Relaxed structures: Pm-3m Ti3AlC(100) on Fm-3m Au(111)

5 cells of Ti3AlC(100) on 12 of Au(111), with [011] along [10-1]; the film is strained by +2.6% and −1.2% in the plane and −0.3% along its normal. The learned potential PET-MAD placed the film on the substrate, for up to three pairs of terminations. DFT then relaxed up to 6 Å on each side of the interface, with the rest of the substrate held and the rest of the film rigid, and the same atoms of each slab alone.

The interface (15 Al, 60 Au, 15 C and 45 Ti atoms), relaxed in r2SCAN+rVV10:
135
Lattice="5.8147 0 0 -2.9074 15.107 0 0 0 35.84" pbc="T T F"
Au 0.002 1.676 6.815
Au 2.909 1.676 6.815
Au 1.455 4.194 6.815
Au 4.362 4.194 6.815
Au 0.002 6.712 6.815
Au 2.909 6.712 6.815
Au -1.452 9.229 6.815
Au 1.455 9.229 6.815
Au 0.002 11.747 6.815
Au 2.909 11.747 6.815
Au -1.452 14.265 6.815
Au 1.455 14.265 6.815
Au 1.454 2.514 9.243
Au 4.361 2.514 9.243
Au 0 5.032 9.243
Au 2.908 5.032 9.243
Au 1.454 7.55 9.243
Au 4.361 7.55 9.243
Au 0 10.067 9.243
Au 2.908 10.067 9.243
Au -1.453 12.585 9.243
Au 1.454 12.585 9.243
Au 0 15.103 9.243
Au 2.908 15.103 9.243
Au 1.454 0.839 11.614
Au 4.361 0.839 11.614
Au 0 3.357 11.614
Au 2.907 3.357 11.614
Au 1.454 5.875 11.614
Au 4.361 5.875 11.614
Au 0 8.393 11.614
Au 2.907 8.393 11.614
Au -1.454 10.911 11.614
Au 1.454 10.911 11.614
Au 0 13.428 11.614
Au 2.907 13.428 11.614
Au -0.019 11.835 13.828
Au -1.51 9.091 13.935
Au 2.895 11.736 13.928
Au -1.516 14.325 13.883
Au 1.476 14.334 13.884
Au 2.895 1.798 14.012
Au 1.428 4.229 14.016
Au 4.359 4.239 14.022
Au 1.463 9.1 13.958
Au -0.022 1.78 14.083
Au -0.017 6.665 14.128
Au 2.87 6.635 14.434
Au -0.079 10.242 16.012
Au -0.051 15.036 16.11
Au 1.335 12.636 16.3
Au 2.847 10.323 16.359
Au -1.478 12.641 16.37
Au 2.861 14.992 16.413
Au 1.325 2.365 16.653
Au 4.178 5.108 16.707
Au 1.257 5.192 16.682
Au 4.225 2.278 16.796
Au 4.232 7.927 16.756
Au 1.307 8.023 16.906
Ti 2.647 0.651 18.618
Ti -0.154 3.708 18.597
Al 2.723 3.658 18.615
Ti 2.743 6.579 18.62
Al -0.188 6.657 18.643
Ti -0.247 9.787 18.601
Ti 2.723 12.796 18.587
Al -0.183 12.768 18.692
Al 5.58 0.703 18.785
Al 2.681 9.687 18.781
C 2.696 0.672 20.675
Ti 1.25 2.186 20.694
Ti 4.148 2.184 20.691
C -0.206 3.683 20.667
Ti 1.262 5.176 20.686
Ti 4.162 5.189 20.684
C 2.702 6.691 20.677
Ti 1.239 8.192 20.674
Ti 4.156 8.194 20.678
C -0.211 9.713 20.657
Ti -1.657 11.242 20.671
Ti 1.229 11.243 20.664
C 2.695 12.748 20.662
Ti -1.663 14.263 20.685
Ti 1.231 14.259 20.677
Ti 2.696 0.665 22.745
Al 5.602 0.663 22.749
Ti -0.206 3.681 22.741
Ti 2.699 6.709 22.742
Ti -0.213 9.719 22.736
Al 2.694 9.723 22.74
Al -0.211 12.745 22.746
Ti 2.696 12.741 22.738
Al 2.7 3.686 22.758
Al -0.208 6.7 22.752
C 2.696 0.66 24.816
Ti 1.244 2.172 24.805
Ti 4.151 2.169 24.804
C -0.211 3.682 24.816
Ti 1.244 5.191 24.804
Ti 4.151 5.194 24.805
C 2.696 6.703 24.816
Ti 1.244 8.215 24.805
Ti 4.151 8.212 24.804
C -0.211 9.725 24.816
Ti -1.663 11.236 24.805
Ti 1.244 11.233 24.804
C 2.696 12.746 24.816
Ti -1.664 14.255 24.804
Ti 1.244 14.258 24.805
Ti 2.697 0.66 26.862
Al 5.605 0.663 26.89
Ti -0.21 3.682 26.862
Al 2.697 3.684 26.89
Al -0.21 6.706 26.89
Ti 2.697 6.703 26.862
Ti -0.21 9.725 26.862
Al 2.697 9.727 26.89
Al -0.21 12.748 26.89
Ti 2.697 12.746 26.862
Ti 1.246 2.17 28.775
Ti 4.151 2.171 28.776
Ti 1.244 5.193 28.776
Ti 4.153 5.191 28.775
Ti 1.245 8.212 28.775
Ti 4.151 8.214 28.776
Ti -1.662 11.234 28.775
Ti 1.244 11.236 28.776
Ti -1.663 14.257 28.776
Ti 1.246 14.255 28.775
C 2.699 0.66 29.058
C -0.209 3.682 29.058
C 2.699 6.703 29.058
C -0.209 9.725 29.058
C 2.699 12.746 29.058

The strained slab of Pm-3m Ti3AlC(100) alone (15 Al, 15 C and 45 Ti atoms), relaxed in r2SCAN+rVV10:
75
Lattice="5.8147 0 0 -2.9074 15.107 0 0 0 24" pbc="T T F"
Ti 2.638 0.712 6.768
Ti -0.27 3.733 6.768
Ti 2.638 6.755 6.768
Ti -0.27 9.776 6.768
Ti 2.638 12.797 6.768
Al 5.545 0.712 6.886
Al 2.638 3.733 6.886
Al -0.27 6.754 6.886
Al 2.638 9.776 6.886
Al -0.27 12.797 6.886
C 2.637 0.711 8.799
Ti 1.184 2.222 8.82
Ti 4.091 2.222 8.82
C -0.27 3.733 8.799
Ti 1.184 5.244 8.82
Ti 4.091 5.244 8.82
C 2.637 6.754 8.799
Ti 1.184 8.265 8.82
Ti 4.091 8.265 8.82
C -0.27 9.776 8.799
Ti -1.723 11.287 8.82
Ti 1.184 11.286 8.82
C 2.637 12.797 8.799
Ti -1.724 14.308 8.82
Ti 1.184 14.308 8.82
Ti 2.638 0.711 10.866
Al 5.545 0.712 10.885
Ti -0.27 3.733 10.866
Al 2.638 3.733 10.885
Al -0.27 6.754 10.885
Ti 2.638 6.754 10.866
Ti -0.27 9.776 10.866
Al 2.638 9.776 10.885
Al -0.27 12.797 10.885
Ti 2.638 12.797 10.866
C 2.636 0.712 12.947
Ti 1.184 2.224 12.937
Ti 4.091 2.22 12.936
C -0.271 3.733 12.947
Ti 1.184 5.242 12.936
Ti 4.092 5.245 12.937
C 2.636 6.755 12.947
Ti 1.184 8.267 12.937
Ti 4.091 8.263 12.936
C -0.271 9.776 12.947
Ti -1.723 11.288 12.937
Ti 1.184 11.285 12.936
C 2.636 12.797 12.947
Ti -1.724 14.306 12.936
Ti 1.184 14.309 12.937
Ti 2.637 0.712 14.994
Al 5.545 0.714 15.022
Ti -0.27 3.733 14.994
Al 2.637 3.736 15.022
Al -0.27 6.757 15.022
Ti 2.637 6.755 14.994
Ti -0.27 9.776 14.994
Al 2.637 9.778 15.022
Al -0.27 12.8 15.022
Ti 2.637 12.798 14.994
Ti 1.186 2.221 16.907
Ti 4.091 2.223 16.908
Ti 1.184 5.244 16.908
Ti 4.093 5.242 16.907
Ti 1.186 8.264 16.907
Ti 4.091 8.266 16.908
Ti -1.722 11.285 16.907
Ti 1.184 11.287 16.908
Ti -1.723 14.308 16.908
Ti 1.186 14.307 16.907
C 2.639 0.712 17.19
C -0.268 3.733 17.19
C 2.639 6.755 17.19
C -0.268 9.776 17.19
C 2.639 12.797 17.19

The interface (15 Al, 60 Au, 15 C and 45 Ti atoms), relaxed in r2SCAN+rVV10:
135
Lattice="5.8147 0 0 -2.9074 15.107 0 0 0 35.84" pbc="T T F"
Au 0.002 1.676 6.792
Au 2.909 1.676 6.792
Au 1.455 4.194 6.792
Au 4.362 4.194 6.792
Au 0.002 6.712 6.792
Au 2.909 6.712 6.792
Au -1.452 9.229 6.792
Au 1.455 9.229 6.792
Au 0.002 11.747 6.792
Au 2.909 11.747 6.792
Au -1.452 14.265 6.792
Au 1.455 14.265 6.792
Au 1.454 2.514 9.22
Au 4.361 2.514 9.22
Au 0 5.032 9.22
Au 2.908 5.032 9.22
Au 1.454 7.55 9.22
Au 4.361 7.55 9.22
Au 0 10.067 9.22
Au 2.908 10.067 9.22
Au -1.453 12.585 9.22
Au 1.454 12.585 9.22
Au 0 15.103 9.22
Au 2.908 15.103 9.22
Au 1.454 0.839 11.591
Au 4.361 0.839 11.591
Au 0 3.357 11.591
Au 2.907 3.357 11.591
Au 1.454 5.875 11.591
Au 4.361 5.875 11.591
Au 0 8.393 11.591
Au 2.907 8.393 11.591
Au -1.454 10.911 11.591
Au 1.454 10.911 11.591
Au 0 13.428 11.591
Au 2.907 13.428 11.591
Au 1.458 4.207 13.816
Au -0.008 6.759 13.844
Au 2.93 1.531 13.933
Au 4.384 4.145 13.854
Au 2.89 6.734 13.855
Au -0.006 1.542 13.967
Au -1.385 9.324 13.975
Au 1.531 9.274 14
Au 2.942 11.765 13.993
Au 0.05 11.76 14.111
Au 1.501 14.179 14.129
Au -1.417 14.196 14.328
Au 1.48 2.669 16.091
Au 4.308 7.441 16.148
Au 2.939 4.986 16.209
Au -0.01 5.053 16.2
Au 4.379 2.666 16.31
Au 1.415 7.335 16.288
Au 3.335 0.159 16.527
Au 0.255 9.82 16.47
Au 3.178 9.87 16.546
Au 3.308 12.632 16.571
Au 0.447 0.311 16.866
Au 0.393 12.532 16.851
Ti 2.159 2.16 18.6
Ti 4.604 4.69 18.572
Ti 1.68 5.292 18.572
Ti -0.566 7.642 18.596
Ti 2.329 8.192 18.618
Ti -1.08 10.849 18.661
Ti 1.828 11.063 18.661
Ti 1.904 14.01 18.744
Ti -0.994 14.053 18.713
C 3.396 0.48 18.778
Ti 5.061 1.852 18.786
C 0.547 9.399 18.796
C 3.409 12.486 18.785
C 0.54 3.532 18.88
C 3.471 6.45 18.876
Al 0.491 12.498 20.842
Al 0.534 0.407 20.877
Ti 3.43 0.455 20.864
Al 3.446 3.436 20.875
Ti 0.54 3.498 20.898
Ti 3.456 6.443 20.888
Al 0.551 6.466 20.909
Ti 0.542 9.439 20.86
Al 3.438 9.496 20.879
Ti 3.382 12.481 20.865
C 3.437 0.416 22.931
Ti 4.929 1.895 22.946
C 0.532 3.439 22.946
C 3.443 6.466 22.941
C 0.53 9.485 22.928
Ti -0.96 10.962 22.933
C -2.383 12.502 22.932
Ti -0.942 14.024 22.928
Ti 1.966 14 22.949
Ti 2.029 1.971 22.959
Ti 4.845 4.906 22.981
Ti 1.942 4.998 22.978
Ti -0.868 7.926 22.967
Ti 2.039 8.023 22.968
Ti 1.95 11.019 22.957
Al 0.529 0.422 25.01
Ti 3.439 0.418 25.013
Ti 0.531 3.439 25.013
Al 3.437 3.443 25.01
Al 0.529 6.465 25.01
Ti 3.439 6.46 25.013
Ti 0.531 9.482 25.013
Al 3.437 9.486 25.01
Ti -2.376 12.503 25.013
Al 0.529 12.507 25.01
C 3.436 0.419 27.084
Ti 1.984 1.93 27.069
Ti 4.891 1.928 27.069
C 0.528 3.44 27.084
Ti 1.984 4.95 27.069
Ti -0.924 4.951 27.069
C 3.436 6.462 27.084
Ti -0.924 7.971 27.069
Ti 1.984 7.973 27.069
C 0.528 9.483 27.084
Ti -0.924 10.994 27.069
Ti 1.984 10.993 27.069
C -2.379 12.504 27.084
Ti -0.924 14.014 27.069
Ti 1.984 14.016 27.069
Al 0.531 0.42 28.996
Al 3.438 3.442 28.996
Al 0.531 6.463 28.996
Al 3.438 9.485 28.996
Al 0.531 12.506 28.996
Ti 3.436 0.418 29.087
Ti 0.528 3.44 29.087
Ti 3.436 6.461 29.087
Ti 0.528 9.482 29.087
Ti -2.379 12.504 29.087

The strained slab of Pm-3m Ti3AlC(100) alone (15 Al, 15 C and 45 Ti atoms), relaxed in r2SCAN+rVV10:
75
Lattice="5.8147 0 0 -2.9074 15.107 0 0 0 24" pbc="T T F"
C 3.444 0.407 6.737
C 0.536 3.428 6.736
C 3.444 6.45 6.737
C 0.536 9.472 6.737
C -2.371 12.492 6.737
Ti 1.99 1.918 7.044
Ti 4.897 1.918 7.045
Ti -0.917 4.939 7.043
Ti 1.99 4.939 7.044
Ti -0.917 7.961 7.044
Ti 1.99 7.961 7.043
Ti -0.917 10.982 7.044
Ti 1.99 10.982 7.045
Ti -0.917 14.003 7.044
Ti 1.99 14.004 7.043
Al 0.536 0.408 8.963
Ti 3.444 0.405 8.964
Ti 0.536 3.43 8.964
Al 3.444 3.428 8.963
Al 0.536 6.45 8.963
Ti 3.444 6.45 8.964
Ti 0.536 9.47 8.964
Al 3.444 9.472 8.963
Ti -2.371 12.495 8.964
Al 0.536 12.492 8.963
C 3.444 0.407 11.037
Ti 1.99 1.918 11.05
Ti 4.897 1.918 11.049
C 0.536 3.429 11.037
C 3.444 6.45 11.037
Ti -0.917 7.96 11.05
C 0.536 9.472 11.037
Ti -0.917 10.982 11.05
Ti 1.99 10.982 11.05
C -2.371 12.493 11.037
Ti -0.917 4.94 11.05
Ti 1.99 4.939 11.05
Ti 1.99 7.961 11.05
Ti -0.917 14.003 11.051
Ti 1.991 14.004 11.051
Al 0.536 0.409 13.111
Ti 3.445 0.405 13.114
Ti 0.538 3.427 13.114
Al 3.443 3.431 13.111
Ti 3.445 6.448 13.114
Al 0.536 6.452 13.111
Ti 0.538 9.47 13.114
Al 3.443 9.474 13.111
Ti -2.37 12.491 13.114
Al 0.536 12.495 13.111
C 3.442 0.406 15.185
Ti 1.99 1.918 15.17
Ti 4.897 1.916 15.17
C 0.535 3.428 15.185
Ti -0.917 4.939 15.17
Ti 1.99 4.938 15.17
C 3.442 6.449 15.185
Ti -0.917 7.959 15.17
Ti 1.99 7.961 15.17
C 0.535 9.471 15.185
Ti -0.917 10.982 15.17
Ti 1.99 10.98 15.17
C -2.373 12.492 15.185
Ti -0.918 14.002 15.17
Ti 1.99 14.003 15.17
Al 0.537 0.408 17.097
Al 3.444 3.43 17.097
Al 0.537 6.451 17.097
Al 3.444 9.472 17.097
Al 0.537 12.494 17.097
Ti 3.442 0.406 17.189
Ti 0.534 3.427 17.189
Ti 3.442 6.449 17.189
Ti 0.534 9.47 17.189
Ti -2.373 12.492 17.189
